Relaxed structures from a DFT study of TiBr4 (Pa-3)

They can include metastable forms and reference structures, such as a clean host or a free molecule. Learned potentials proposed many of the starting structures, and made any amorphous part.

A crystal (TiBr4), relaxed in rev-vdW-DF2:
{"group": "Pa-3", "cell": {"a": 11.235}, "sites": [["Br", "8c", 0.2487, 0.2487, 0.2487], ["Br", "24d", 0.0069, 0.2485, 0.0113], ["Ti", "8c", 0.129, 0.129, 0.129]]}

A crystal (TiBr4), relaxed in rev-vdW-DF2:
{"group": "P2_1/c", "cell": {"a": 10.269, "b": 6.868, "c": 10.274, "beta": 101.79}, "sites": [["Br", "4e", 0.0748, 0.5846, 0.1967], ["Br", "4e", 0.1886, 0.1016, 0.0742], ["Br", "4e", 0.3085, 0.5813, 0.9518], ["Br", "4e", 0.4328, 0.0773, 0.8091], ["Ti", "4e", 0.2504, 0.0781, 0.6319]]}
